Relaxed structures: Cd0.375Mg0.625Te/Cd0.375Mg0.625S0.375Te0.625 on CdSe0.625Te0.375(001)

Each layer is strained to the substrate's lattice, and an alloy is one quasirandom cell.

Bulk Cd0.375Mg0.625Te, strained in its (001) plane (6 Cd, 10 Mg and 16 Te atoms), relaxed in r2SCAN+rVV10:
32
Lattice="8.8671 0 0 0 8.8671 0 0 0 13.5024" pbc="T T T"
Mg 4.41 0.008 0.819
Cd 8.853 0.004 0.832
Mg 0.018 4.448 0.841
Mg 4.456 4.434 0.827
Te 2.238 4.462 2.495
Te 6.665 4.461 2.498
Te 2.234 8.828 2.525
Te 6.6 8.827 2.518
Cd 2.226 2.219 4.195
Cd 6.642 2.214 4.193
Mg 2.23 6.631 4.218
Mg 6.635 6.633 4.217
Te -0.001 2.208 5.906
Te 4.434 2.254 5.933
Te 4.433 6.624 5.895
Te 8.866 6.652 5.859
Cd 8.864 4.446 7.602
Mg 4.43 4.455 7.611
Cd 0.002 8.848 7.617
Cd 4.435 8.863 7.604
Te 2.242 4.436 9.301
Te 6.619 4.435 9.301
Te 2.22 8.865 9.343
Te 6.65 8.864 9.343
Mg 2.224 2.238 10.986
Mg 6.645 2.236 10.986
Mg 2.228 6.631 10.987
Mg 6.64 6.63 10.987
Te 0.001 2.258 12.644
Te 0 6.622 12.632
Te 4.434 2.223 12.661
Te 4.434 6.651 12.663

Bulk Cd0.375Mg0.625S0.375Te0.625, strained in its (001) plane (6 Cd, 10 Mg, 6 S and 10 Te atoms), relaxed in r2SCAN+rVV10:
32
Lattice="8.8671 0 0 0 8.8671 0 0 0 12.1005" pbc="T T T"
Cd 0.167 8.723 0.735
Mg 4.229 8.838 0.864
Mg 4.429 4.461 1.045
Mg 0.029 4.607 0.968
S 2.223 4.439 2.206
S 6.66 4.474 2.179
S 2.248 8.848 2.275
Te 6.636 8.851 2.258
Mg 2.244 2.226 3.392
Mg 6.643 2.463 3.582
Cd 2.36 6.622 3.623
Cd 6.494 6.489 3.795
Te 0.068 2.285 5.094
Te 4.379 2.315 5.182
S 4.367 6.539 5.233
Te 0.05 6.592 5.193
Cd 4.422 8.724 6.617
Cd 0.002 0.045 6.74
Mg 4.22 4.629 6.805
Cd 0.15 4.398 6.921
Te 6.595 4.492 8.339
S 2.277 4.49 8.363
Te 2.236 8.799 8.408
Te 6.629 8.78 8.393
Mg 2.264 2.414 9.692
Mg 6.626 2.221 9.903
Mg 2.024 6.421 9.905
Mg 6.845 6.602 10.131
Te 0.076 2.314 11.424
Te 4.367 6.587 11.414
Te 4.371 2.271 11.471
S 0.073 6.516 11.456

A superlattice of the two layers (18 Cd, 30 Mg, 10 S and 38 Te atoms), relaxed in r2SCAN:
96
Lattice="8.8671 0 0 0 8.8671 0 0 0 38.4044" pbc="T T T"
Mg 4.438 8.717 0.61
Mg 4.406 4.608 0.692
Cd 0.003 0.044 0.868
Mg 0.044 4.399 0.937
Te 6.596 4.494 2.431
Te 2.326 8.825 2.449
Te 6.551 8.824 2.444
Te 2.295 4.495 2.501
Cd 2.282 2.207 4.145
Cd 6.599 2.229 4.117
Mg 2.241 6.676 4.201
Mg 6.638 6.653 4.174
Te -0.001 2.215 5.81
Te 8.866 6.657 5.821
Te 4.448 2.251 5.932
Te 4.447 6.623 5.875
Cd 0.004 0.006 7.562
Cd 0 4.431 7.561
Mg 4.435 4.458 7.598
Cd 4.443 8.853 7.596
Te 2.241 4.432 9.288
Te 6.627 4.432 9.288
Te 2.212 8.865 9.319
Te 6.668 8.864 9.32
Mg 2.223 2.224 10.974
Mg 6.645 2.222 10.97
Mg 2.223 6.639 10.974
Mg 6.645 6.641 10.97
Te 8.864 2.242 12.633
Te 8.864 6.611 12.627
Te 4.437 2.208 12.659
Te 4.437 6.655 12.657
Mg 4.43 0 14.347
Mg 4.455 4.431 14.325
Mg 8.844 4.429 14.335
Cd 8.865 8.858 14.342
Te 2.215 4.466 15.954
Te 6.65 4.46 16.026
Te 2.24 8.834 16.055
Te 6.621 8.826 16.059
Cd 6.662 2.214 17.75
Cd 2.201 2.261 17.7
Mg 2.21 6.601 17.708
Mg 6.648 6.633 17.762
Te 4.408 2.244 19.438
Te 0.02 6.543 19.405
Te 4.404 6.594 19.39
Te 0.02 2.292 19.486
Cd 0.118 8.817 21.042
Mg 4.238 8.836 20.984
Mg 4.426 4.435 21.14
Mg 0 4.462 21.259
S 2.261 4.4 22.402
S 6.597 4.42 22.413
S 2.293 0 22.472
Te 6.558 8.863 22.518
Mg 2.283 2.215 23.642
Cd 2.365 6.618 23.821
Mg 6.581 2.441 23.868
Cd 6.464 6.467 24.013
Te 0.063 2.284 25.311
Te 0.044 6.589 25.396
Te 4.353 2.314 25.495
S 4.348 6.533 25.486
Cd 4.409 8.706 26.903
Cd 0.002 0.039 26.972
Mg 4.214 4.641 27.077
Cd 0.147 4.403 27.151
S 2.265 4.501 28.627
Te 6.601 4.495 28.606
Te 2.214 8.805 28.688
Te 6.64 8.787 28.662
Mg 2.256 2.434 29.971
Mg 6.636 2.227 30.182
Mg 2.041 6.422 30.185
Mg 6.856 6.608 30.397
Te 0.08 2.331 31.711
S 0.083 6.513 31.729
Te 4.379 6.579 31.709
Te 4.37 2.286 31.75
Cd 0.193 8.725 33.105
Mg 4.215 8.846 33.24
Mg 0.034 4.621 33.359
Mg 4.434 4.458 33.462
S 2.22 4.454 34.635
S 6.674 4.474 34.601
Te 6.647 8.858 34.598
S 2.249 8.859 34.685
Mg 2.218 2.237 35.826
Mg 6.68 2.428 35.972
Cd 2.348 6.637 36.079
Cd 6.528 6.536 36.179
Te 4.409 2.265 37.55
Te 0.055 2.286 37.569
Te 0.038 6.593 37.675
S 4.411 6.631 37.663
